Relaxed structures from a DFT study of the aqueous cleavage of the Si-H bond of Si(GeH3)(OH)2-H (a cluster model of SiGe) by HF2⁻; 3 further explicit waters

They can include metastable forms and fragments. Learned potentials proposed many of the starting structures.

The reactants' complex (2 F, 1 Ge, 13 H, 5 O and 1 Si atoms, charge -1, singlet), relaxed in B3LYP-D4 in a continuum of water:
22
pbc="F F F"
O -1.489 1.222 1.545
Si 0.15 1.367 1.52
O 0.694 1.782 0.013
Ge 1.19 -0.677 2.211
H 0.438 2.501 2.431
F -1.565 -1.026 -2.003
F 0.573 -1.855 -2.12
O -2.441 -1.051 0.495
O -1.275 1.694 -2.056
O 2.26 0.039 -1.244
H -1.876 0.388 1.157
H 1.294 1.145 -0.471
H 2.729 -0.561 2.254
H 0.714 -1.086 3.623
H 0.835 -1.832 1.248
H -0.436 -1.474 -2.069
H -1.999 -1.791 0.939
H -2.12 -1.087 -0.441
H -1.413 0.723 -2.072
H -0.623 1.823 -1.339
H 2.687 0.428 -2.023
H 1.673 -0.67 -1.598

The products' complex (2 F, 1 Ge, 13 H, 5 O and 1 Si atoms, charge -1, singlet), relaxed in B3LYP-D4 in a continuum of water:
22
pbc="F F F"
O -2.177 -0.171 0.228
Si -1.445 1.162 -0.334
O -0.306 1.784 0.648
Ge -0.732 0.963 -2.6
H 2.489 1.407 -1.546
F -2.613 2.296 -0.333
F -0.913 -2.251 0.77
O -0.042 -1.49 3.112
O 1.359 -1.71 -0.396
O 1.572 0.193 1.603
H -1.661 -1.028 0.435
H 0.425 1.196 1.014
H -1.914 0.567 -3.511
H 0.359 -0.117 -2.761
H -0.15 2.293 -3.12
H 2.607 1.778 -0.892
H -0.43 -1.822 2.256
H -0.769 -1.031 3.558
H 0.478 -1.967 -0.008
H 1.146 -1.282 -1.239
H 1.653 -0.439 0.847
H 1.065 -0.33 2.269

The products' complex (2 F, 1 Ge, 13 H, 5 O and 1 Si atoms, charge -1, singlet), relaxed in B3LYP-D4 in a continuum of water:
22
pbc="F F F"
O -2.16 -0.163 0.236
Si -1.431 1.165 -0.339
O -0.285 1.793 0.632
Ge -0.731 0.945 -2.608
H 2.152 1.563 -1.071
F -2.598 2.301 -0.339
F -0.897 -2.253 0.739
O -0.068 -1.512 3.103
O 1.39 -1.685 -0.387
O 1.561 0.195 1.636
H -1.644 -1.025 0.425
H 0.431 1.202 1.02
H -1.928 0.582 -3.512
H 0.325 -0.168 -2.769
H -0.113 2.256 -3.135
H 2.855 1.665 -1.342
H -0.441 -1.838 2.238
H -0.807 -1.068 3.545
H 0.504 -1.952 -0.015
H 1.186 -1.24 -1.224
H 1.657 -0.432 0.878
H 1.041 -0.332 2.288

An intermediate (2 F, 1 Ge, 13 H, 5 O and 1 Si atoms, charge -1, singlet), relaxed in B3LYP-D4 in a continuum of water:
22
pbc="F F F"
O -0.525 -1.154 -0.342
Si 0.816 -0.182 -0.711
O 1.753 -0.917 0.688
Ge 2.394 -0.993 -2.325
H 0.953 1.121 -0.017
F 1.214 -0.348 2.916
F -0.092 0.626 -2.01
O -2.361 2.044 -1.257
O -1.45 -0.538 2.216
O -2.31 1.974 1.546
H -1.26 -1.047 -0.965
H 1.922 -1.871 0.638
H 1.74 -1.355 -3.682
H 3.163 -2.252 -1.85
H 3.475 0.071 -2.643
H 1.476 -0.615 1.893
H -2.341 2.006 -0.274
H -1.559 1.563 -1.54
H -0.576 -0.442 2.65
H -1.211 -0.849 1.312
H -3.197 2.088 1.919
H -2.024 1.069 1.836
